Relaxed structures from a DFT study of Zn on Ga's site at the As core of the 90° Shockley partial in GaAs (F-43m)

They can include metastable forms and reference structures, such as a clean host or a free molecule. Learned potentials proposed many of the starting structures, and made any amorphous part.

The defect in the dipole's cell (As288Ga287Zn, charge -2, net moment 1 μB), relaxed in r2SCAN:
576
Lattice="19.6274 -19.6999 0.0151 21.968 19.6999 -0.0305 0 0 16.0337" pbc="T T T"
As 22.623 -13.537 0.007
Ga 17.995 -12.711 0.008
As 10.977 -10.253 0.016
As 17.966 -10.25 0.008
As 24.879 -10.232 0.003
Ga 20.285 -9.434 0.007
As 20.318 -6.978 0.01
As 27.205 -6.983 0.005
Ga 22.635 -6.152 0.008
Ga 29.508 -6.176 0.021
Ga 8.594 -6.114 0.014
Ga 15.7 -6.14 0.001
As 8.501 -3.657 0.015
As 15.826 -3.684 -0.002
As 22.749 -3.698 0.011
As 29.561 -3.733 0.02
Ga 3.809 -2.864 0.01
Ga 18.187 -2.87 0.005
Ga 25.065 -2.861 0.006
As 18.524 -0.426 0.005
Ga 1.107 0.416 0.017
Ga 20.847 0.417 -0.007
As 28.173 2.824 0
As 35.437 2.829 0.002
As 21.145 2.866 0.003
As 14.359 3.001 -0.006
Ga 16.643 3.748 0.004
Ga 23.483 3.696 0.005
Ga 37.741 3.708 -0.019
As 30.597 6.09 0.017
As 16.713 6.183 0.008
As 23.588 6.156 0.002
Ga 19.008 6.988 0.001
Ga 25.921 6.97 0.007
Ga 32.929 6.952 -0.006
As 12.133 9.417 -0.012
As 19.026 9.434 0.001
As 25.949 9.435 -0.002
Ga 14.429 10.214 0.026
Ga 21.323 10.262 -0.007
Ga 28.275 10.259 0.006
As 21.281 12.718 -0.014
As 28.246 12.726 -0.01
Ga 16.685 13.467 -0.014
Ga 23.583 13.543 -0.016
As 23.474 15.999 -0.028
Ga 18.846 16.799 -0.025
As 3.449 -0.413 0.075
Ga 7.907 0.401 0.056
Ga 30.593 3.588 0.095
As 14.401 12.65 0.065
Ga 31.871 -2.972 0.184
Ga 13.884 0.619 0.273
As 32.373 -0.596 0.679
Ga 11.641 0.612 1.304
As 34.692 -0.618 1.699
Ga 12.176 -6.049 1.942
As 12.238 -3.566 1.852
As 10.968 2.934 1.897
Ga 8.704 7.018 1.947
As 16.978 -16.817 2.004
Ga 19.279 -15.986 2.011
As 19.167 -13.533 2.01
As 26.046 -13.502 1.989
Ga 14.465 -12.739 2.011
Ga 21.472 -12.714 2.009
As 14.466 -10.256 2.007
As 21.437 -10.26 2.009
As 28.307 -10.252 1.991
Ga 30.616 -9.496 2.003
Ga 9.815 -9.39 2.025
Ga 16.798 -9.431 2.014
Ga 23.739 -9.43 2.01
As 30.604 -7.073 2.01
As 16.836 -6.963 2.021
As 23.766 -6.982 2.01
As 9.827 -6.895 2.014
Ga 19.173 -6.153 2.017
Ga 26.071 -6.168 2.006
As 5.025 -3.668 2.022
As 19.296 -3.694 2.025
As 26.158 -3.722 2.004
Ga 35.087 -3.024 1.991
Ga 21.633 -2.861 2.015
Ga 28.455 -2.898 2.011
Ga 14.681 -2.808 1.982
As 28.775 -0.479 1.955
As 21.921 -0.412 2.017
Ga 17.497 0.408 2.038
Ga 24.263 0.422 1.98
Ga 39.282 0.43 1.97
As 4.237 2.874 1.997
As 17.718 2.865 2.009
As 24.634 2.868 2.006
Ga 34.112 3.583 1.996
Ga 20.024 3.692 2.011
Ga 27.02 3.662 2.009
Ga 6.49 3.757 1.96
Ga 13.212 3.822 1.972
As 20.132 6.149 2.006
As 27.089 6.138 2.009
As 34.106 6.086 1.987
As 13.27 6.24 2.003
Ga 29.442 6.935 2.031
Ga 15.577 6.984 2.011
Ga 22.442 6.981 2.006
As 15.583 9.418 2.022
As 22.475 9.442 2
As 29.463 9.429 2.009
Ga 17.873 10.24 2.006
Ga 24.79 10.269 2
As 17.833 12.685 2
As 24.762 12.732 1.992
Ga 20.116 13.523 1.991
Ga 27.079 13.57 1.997
As 20.008 15.975 1.976
Ga 22.285 16.816 1.975
As 21.967 19.273 1.983
Ga 32.884 -6.272 2.108
Ga 7.344 -2.789 2.062
As 15.205 -0.399 2.064
Ga 4.649 0.426 2.063
As 31.733 2.75 2.109
As 32.832 -3.847 2.224
As 7.032 -0.335 2.202
Zn 31.003 0.407 2.431
As 11.752 -0.359 3.634
Ga 35.67 0.405 3.823
Ga 11.189 -2.748 3.913
As 38.072 -0.427 3.9
Ga 27.652 0.373 3.902
Ga 9.857 3.806 3.926
As 9.846 6.237 3.944
As 20.438 -16.823 4.013
Ga 22.728 -15.993 4.019
As 15.672 -13.545 4.009
As 22.618 -13.543 4.014
Ga 17.992 -12.72 4.012
Ga 24.908 -12.718 4.009
As 10.98 -10.259 4.023
As 17.969 -10.26 4.013
As 24.865 -10.273 4.011
Ga 27.161 -9.47 4.001
Ga 13.301 -9.386 4.003
Ga 20.287 -9.44 4.013
As 20.325 -6.984 4.015
As 27.158 -7.041 4.01
As 13.32 -6.896 3.983
Ga 29.467 -6.316 4.013
Ga 22.64 -6.152 4.013
Ga 15.677 -6.109 4.023
Ga 8.672 -5.999 4.024
As 29.447 -3.909 3.998
As 36.233 -3.766 4.01
As 22.757 -3.699 4.013
As 15.772 -3.643 4.035
As 8.698 -3.491 4.029
Ga 3.785 -2.876 4.015
Ga 18.155 -2.851 4.028
Ga 25.074 -2.872 4.005
As 3.447 -0.421 4.016
As 25.333 -0.422 3.997
Ga 1.13 0.421 3.992
As 28.164 2.812 4.027
As 14.284 2.87 3.96
As 21.153 2.869 4.016
As 35.405 2.855 3.971
As 7.572 3.001 3.99
Ga 16.582 3.679 4.006
Ga 23.491 3.7 4.008
Ga 37.737 3.693 3.968
As 16.684 6.133 4.012
As 23.599 6.164 4.008
Ga 32.936 6.943 3.998
Ga 12.137 7.022 4.005
Ga 18.985 6.957 4.008
Ga 25.932 6.986 4.007
As 12.129 9.447 4.011
As 19.014 9.409 4.005
As 25.971 9.458 4.002
Ga 14.439 10.199 4.032
Ga 21.312 10.247 4.004
Ga 28.303 10.3 4.004
As 21.274 12.703 3.995
As 28.306 12.787 3.995
Ga 16.685 13.486 4.009
Ga 23.574 13.531 3.993
As 23.458 15.986 3.981
Ga 18.845 16.822 3.967
As 18.5 -0.408 4.093
Ga 14.05 0.397 4.051
Ga 20.844 0.419 4.051
Ga 30.599 3.595 4.087
As 30.596 6.094 4.065
As 14.421 12.624 4.063
Ga 31.648 -3.002 4.242
Ga 8.07 0.612 4.289
As 31.116 -0.613 4.739
Ga 10.307 0.603 5.328
As 28.844 -0.623 5.792
As 34.783 -0.478 5.888
Ga 39.244 0.417 5.913
As 10.939 2.926 5.907
As 16.955 -16.825 6.005
Ga 19.265 -15.998 6.015
As 19.158 -13.541 6.019
As 26.044 -13.501 6.027
Ga 14.501 -12.706 6.013
Ga 21.466 -12.722 6.02
As 21.43 -10.266 6.02
As 28.309 -10.256 6.005
As 14.482 -10.235 6.003
Ga 30.611 -9.475 6.032
Ga 9.816 -9.392 6.026
Ga 16.813 -9.424 6.015
Ga 23.732 -9.44 6.014
As 16.852 -6.964 6.012
As 23.755 -6.992 6.019
As 30.603 -7.05 6.039
As 9.826 -6.899 6.027
Ga 19.187 -6.152 6.018
Ga 26.062 -6.196 6.017
Ga 12.172 -6.051 6.007
As 26.125 -3.754 6.022
As 5 -3.699 6.011
As 19.315 -3.697 6.017
As 12.224 -3.563 6.007
Ga 28.428 -3.024 5.995
Ga 21.655 -2.864 6.021
Ga 35.073 -2.94 5.995
Ga 7.305 -2.809 6.012
As 21.981 -0.418 6.035
Ga 24.308 0.43 6.021
As 4.233 2.879 6.012
As 17.695 2.863 6.019
As 24.629 2.878 6.018
Ga 13.231 3.716 5.973
Ga 20.015 3.684 6.015
Ga 26.997 3.683 6.001
Ga 34.225 3.674 6.02
Ga 6.496 3.76 6.019
As 20.125 6.145 6.014
As 34.151 6.145 6.001
As 13.256 6.165 5.994
As 27.082 6.152 6.016
Ga 8.709 7.008 5.966
Ga 15.557 6.955 6.016
Ga 22.439 6.973 6.011
Ga 29.425 6.972 6.038
As 15.577 9.394 6.03
As 22.471 9.432 6.008
As 29.456 9.452 6.018
Ga 17.87 10.219 6.008
Ga 24.787 10.256 6.006
As 17.84 12.664 5.999
As 24.752 12.716 5.997
Ga 20.116 13.529 5.995
Ga 27.067 13.547 5.994
As 20.008 15.986 5.975
Ga 22.287 16.826 5.982
As 21.975 19.286 5.959
Ga 32.902 -6.291 6.08
As 32.866 -3.866 6.141
Ga 14.636 -2.78 6.062
As 6.75 -0.399 6.094
Ga 4.471 0.416 6.053
Ga 17.312 0.419 6.087
As 31.908 2.806 6.127
As 14.919 -0.33 6.205
Ga 32.533 0.399 6.408
As 10.197 -0.385 7.637
Ga 10.811 -2.773 7.913
Ga 27.916 0.397 7.941
Ga 35.922 0.379 7.86
Ga 9.871 3.775 7.927
As 20.428 -16.824 8.022
Ga 22.719 -15.994 8.025
As 15.676 -13.534 8.022
As 22.623 -13.537 8.024
Ga 17.996 -12.711 8.026
Ga 24.905 -12.674 8.018
As 10.979 -10.253 8.034
As 17.968 -10.249 8.025
As 24.879 -10.232 8.02
Ga 13.311 -9.416 8.012
Ga 20.288 -9.432 8.025
Ga 27.184 -9.427 8.01
As 20.325 -6.974 8.028
As 27.205 -6.983 8.023
As 13.352 -6.942 7.99
Ga 29.512 -6.191 8.042
Ga 8.594 -6.114 8.032
Ga 15.701 -6.139 8.019
Ga 22.645 -6.148 8.027
As 36.234 -3.797 7.98
As 8.501 -3.657 8.033
As 15.829 -3.683 8.016
As 22.769 -3.69 8.03
As 29.564 -3.739 8.039
Ga 3.809 -2.864 8.027
Ga 18.191 -2.868 8.026
Ga 25.095 -2.861 8.029
As 18.532 -0.424 8.027
As 25.509 -0.42 7.965
As 38.227 -0.438 7.953
Ga 1.106 0.416 8.03
Ga 20.858 0.417 8.02
As 28.192 2.847 7.992
As 35.442 2.82 8.006
As 7.628 2.882 7.999
As 21.147 2.868 8.022
As 14.358 3.002 8.011
Ga 23.485 3.699 8.022
Ga 37.748 3.704 7.995
Ga 16.642 3.751 8.022
As 30.601 6.104 8.035
As 9.84 6.208 7.965
As 16.711 6.185 8.024
As 23.587 6.158 8.02
Ga 12.138 6.986 7.996
Ga 19.006 6.99 8.018
Ga 25.921 6.967 8.023
Ga 32.938 6.953 8.007
As 12.131 9.415 8.009
As 19.025 9.436 8.018
As 25.949 9.432 8.016
Ga 14.434 10.195 8.034
Ga 21.322 10.264 8.01
Ga 28.274 10.26 8.024
As 21.281 12.719 8.002
As 28.246 12.726 8.008
Ga 16.688 13.463 7.997
Ga 23.583 13.544 8.001
As 23.474 15.999 7.988
Ga 18.851 16.798 7.982
As 3.448 -0.413 8.091
Ga 7.907 0.401 8.074
Ga 30.597 3.613 8.078
As 14.411 12.625 8.065
Ga 31.883 -3.025 8.201
Ga 13.88 0.621 8.292
As 32.453 -0.636 8.67
Ga 11.639 0.613 9.323
As 34.729 -0.627 9.741
As 12.237 -3.566 9.869
As 10.967 2.935 9.914
As 16.979 -16.818 10.02
Ga 19.281 -15.985 10.028
As 19.169 -13.532 10.027
As 26.045 -13.502 10.007
Ga 14.467 -12.746 10.028
Ga 21.474 -12.711 10.026
As 14.465 -10.261 10.024
As 21.442 -10.256 10.026
As 28.305 -10.252 10.01
Ga 30.613 -9.494 10.025
Ga 9.816 -9.391 10.043
Ga 16.799 -9.432 10.031
Ga 23.744 -9.424 10.028
As 30.602 -7.069 10.038
As 16.84 -6.963 10.038
As 23.777 -6.973 10.029
As 9.827 -6.897 10.031
Ga 19.178 -6.151 10.034
Ga 26.084 -6.156 10.028
Ga 12.175 -6.049 9.959
As 5.023 -3.668 10.039
As 19.308 -3.691 10.041
As 26.188 -3.703 10.033
Ga 35.117 -3.044 10.003
Ga 21.649 -2.857 10.032
Ga 14.681 -2.808 9.998
As 28.822 -0.455 10.018
As 21.979 -0.41 10.019
Ga 24.349 0.417 9.985
Ga 39.275 0.428 9.976
As 4.236 2.874 10.014
As 17.718 2.868 10.026
As 24.647 2.868 10.017
Ga 34.147 3.567 10.012
Ga 20.025 3.695 10.028
Ga 27.03 3.653 10.033
Ga 6.49 3.758 9.977
Ga 13.21 3.822 9.989
As 27.094 6.13 10.022
As 34.102 6.073 10.004
As 13.27 6.24 10.021
As 20.131 6.152 10.023
Ga 8.703 7.018 9.965
Ga 15.576 6.984 10.029
Ga 22.442 6.982 10.024
As 15.582 9.416 10.041
As 22.474 9.443 10.018
As 29.463 9.428 10.027
Ga 17.871 10.24 10.022
Ga 24.79 10.268 10.018
As 17.832 12.686 10.016
As 24.761 12.731 10.009
Ga 20.115 13.523 10.007
Ga 27.078 13.571 10.014
As 20.006 15.976 9.99
Ga 22.283 16.816 9.99
As 21.962 19.273 9.994
Ga 32.901 -6.323 10.108
Ga 28.504 -2.908 10.056
Ga 7.343 -2.789 10.079
As 15.204 -0.398 10.079
Ga 4.648 0.426 10.079
Ga 17.495 0.41 10.054
As 31.714 2.781 10.127
Ga 29.442 6.935 10.054
As 32.881 -3.909 10.204
As 7.031 -0.335 10.219
Ga 31.12 0.384 10.42
As 11.75 -0.359 11.651
Ga 11.188 -2.748 11.93
As 38.088 -0.43 11.918
Ga 35.698 0.404 11.876
Ga 9.856 3.807 11.943
As 20.438 -16.822 12.03
Ga 22.729 -15.991 12.036
As 15.673 -13.546 12.028
As 22.62 -13.54 12.031
Ga 17.994 -12.72 12.029
Ga 24.91 -12.713 12.026
As 10.98 -10.265 12.04
As 17.97 -10.259 12.03
As 24.87 -10.266 12.029
Ga 27.165 -9.458 12.02
Ga 13.301 -9.389 12.02
Ga 20.29 -9.438 12.03
As 20.33 -6.981 12.031
As 27.168 -7.026 12.033
As 13.321 -6.898 11.999
Ga 29.471 -6.276 12.04
Ga 15.677 -6.109 12.039
Ga 22.646 -6.147 12.032
Ga 8.671 -6 12.041
As 36.238 -3.771 12.037
As 22.771 -3.695 12.031
As 15.773 -3.643 12.049
As 8.697 -3.491 12.046
Ga 3.782 -2.876 12.031
Ga 18.157 -2.85 12.039
Ga 25.093 -2.866 12.039
As 3.444 -0.42 12.031
As 25.384 -0.419 12.02
Ga 1.126 0.422 12.006
Ga 20.863 0.417 12.047
As 35.409 2.85 12.001
As 14.284 2.871 11.976
As 21.159 2.869 12.027
As 7.572 3.002 12.007
Ga 16.582 3.682 12.023
Ga 23.499 3.695 12.026
Ga 37.741 3.692 11.987
As 16.683 6.137 12.032
As 9.846 6.237 11.961
As 23.601 6.16 12.022
Ga 32.937 6.937 12.021
Ga 12.137 7.023 12.023
Ga 18.984 6.959 12.026
Ga 25.935 6.979 12.024
As 12.129 9.448 12.029
As 19.012 9.411 12.023
As 25.972 9.454 12.017
Ga 21.31 10.248 12.021
Ga 28.302 10.299 12.023
As 21.271 12.705 12.013
As 28.305 12.786 12.012
Ga 16.687 13.482 12.027
Ga 23.572 13.531 12.009
As 23.455 15.986 11.998
Ga 18.85 16.817 11.987
As 29.492 -3.864 12.055
As 18.513 -0.407 12.097
Ga 14.049 0.397 12.066
Ga 27.724 0.362 12.053
As 28.16 2.816 12.061
Ga 30.579 3.587 12.148
As 30.599 6.086 12.082
Ga 14.441 10.196 12.054
As 14.422 12.62 12.088
Ga 31.745 -3.027 12.193
Ga 8.069 0.612 12.306
As 31.339 -0.663 12.608
Ga 10.307 0.603 13.345
As 34.839 -0.478 13.941
Ga 39.251 0.417 13.938
As 10.94 2.926 13.924
As 16.954 -16.825 14.027
Ga 19.264 -15.998 14.032
As 19.16 -13.54 14.036
As 26.044 -13.499 14.044
Ga 14.497 -12.71 14.032
Ga 21.467 -12.72 14.037
As 21.433 -10.264 14.037
As 28.31 -10.253 14.022
As 14.48 -10.238 14.02
Ga 30.611 -9.467 14.048
Ga 9.815 -9.393 14.043
Ga 16.811 -9.426 14.032
Ga 23.735 -9.433 14.031
As 16.85 -6.966 14.028
As 23.762 -6.985 14.038
As 9.826 -6.9 14.042
Ga 19.185 -6.153 14.033
Ga 26.068 -6.173 14.038
Ga 12.172 -6.051 14.023
As 4.998 -3.698 14.027
As 19.312 -3.699 14.03
As 26.155 -3.733 14.048
As 12.225 -3.563 14.022
Ga 21.65 -2.866 14.033
Ga 28.446 -2.908 14.033
Ga 35.08 -2.939 14.027
Ga 7.304 -2.809 14.028
As 28.914 -0.529 13.967
As 21.971 -0.42 14.039
Ga 24.295 0.425 14.029
As 4.232 2.88 14.028
As 17.697 2.862 14.033
As 24.63 2.874 14.037
Ga 13.232 3.716 13.99
Ga 20.018 3.682 14.028
Ga 27.001 3.682 14.049
Ga 34.211 3.665 14.048
Ga 6.496 3.761 14.036
As 20.126 6.143 14.029
As 34.148 6.139 14.023
As 13.257 6.165 14.01
As 27.082 6.152 14.036
Ga 8.709 7.011 13.982
Ga 15.556 6.96 14.037
Ga 22.441 6.97 14.026
As 22.471 9.431 14.023
As 29.457 9.448 14.033
Ga 17.869 10.221 14.027
Ga 24.787 10.254 14.021
As 17.838 12.665 14.022
As 24.751 12.715 14.012
Ga 20.114 13.529 14.014
Ga 27.066 13.547 14.01
As 20.005 15.987 13.999
Ga 22.285 16.826 14.001
As 21.979 19.286 13.977
As 30.604 -7.042 14.058
Ga 32.902 -6.277 14.102
Ga 14.636 -2.78 14.076
As 6.749 -0.399 14.11
Ga 4.469 0.416 14.069
Ga 17.318 0.417 14.094
Ga 29.426 6.966 14.06
As 15.575 9.4 14.056
As 32.87 -3.855 14.168
As 14.923 -0.33 14.217
As 31.898 2.781 14.155
Ga 32.577 0.376 14.411
As 10.197 -0.385 15.654
Ga 10.812 -2.773 15.929
Ga 35.949 0.394 15.904
Ga 9.872 3.776 15.944
As 20.428 -16.824 16.04
Ga 22.719 -15.994 16.042
As 15.677 -13.531 16.04
Ga 24.905 -12.674 16.035
Ga 13.309 -9.417 16.028
Ga 27.183 -9.425 16.026
As 13.351 -6.942 16.006
As 36.228 -3.795 16.015
As 25.393 -0.421 16.02
As 38.243 -0.436 15.983
Ga 27.771 0.369 15.963
As 7.629 2.882 16.015
As 9.841 6.209 15.98
Ga 12.139 6.987 16.011
